Relaxed structures from a DFT study of gaseous MoMeF5; name: pentafluoro(methyl)molybdenum

They can include metastable forms and fragments. An ion may have rearranged or come apart. Learned potentials proposed many of the starting structures.

The cation of MoMeF5 (1 C, 5 F, 3 H and 1 Mo atoms, charge +1, doublet), relaxed in ωB97X-D3(BJ):
10
pbc="F F F"
Mo 0.956 1.046 0.586
C -1.142 -1.225 -0.775
H -0.548 -1.957 -1.312
H -2.053 -0.943 -1.293
H -1.298 -1.471 0.272
F 2.246 0.234 -0.318
F -0.067 2.423 0.15
F 0.197 -0.063 1.781
F 2.031 1.948 1.7
F -0.323 0.009 -0.79

The anion of MoMeF5 (1 C, 5 F, 3 H and 1 Mo atoms, charge -1, doublet), relaxed in ωB97X-D3(BJ):
10
pbc="F F F"
Mo 0.322 0.701 0.239
C -0.522 -1.131 -0.479
H -0.485 -1.104 -1.575
H -1.56 -1.22 -0.151
H 0.06 -1.98 -0.116
F 2.074 -0.044 0.112
F 0.618 1.346 -1.478
F -0.088 -0.177 1.851
F 0.956 2.048 1.481
F -1.375 1.561 0.115
